Relaxed structures from a DFT study of gaseous PF2Br; name: bromodifluorophosphine

They can include metastable forms and fragments. An ion may have rearranged or come apart. Learned potentials proposed many of the starting structures.

The neutral form of PF2Br (1 Br, 2 F and 1 P atoms, singlet), relaxed in ωB97X-D3(BJ):
4
pbc="F F F"
P -0.457 0.022 -0.482
F 0.861 -0.727 -0.925
F 0.193 1.43 -0.189
Br -0.598 -0.725 1.595

The cation of PF2Br (1 Br, 2 F and 1 P atoms, charge +1, doublet), relaxed in ωB97X-D3(BJ):
4
pbc="F F F"
P -0.214 -0.008 -0.386
F 1.148 -0.554 -0.781
F -0.004 1.483 -0.187
Br -0.929 -0.921 1.354

The anion of PF2Br (1 Br, 2 F and 1 P atoms, charge -1, doublet), relaxed in ωB97X-D3(BJ):
4
pbc="F F F"
P -0.074 0.518 0.058
F 0.554 -0.646 -0.852
F 0.457 1.709 -0.985
Br -0.938 -1.581 1.779
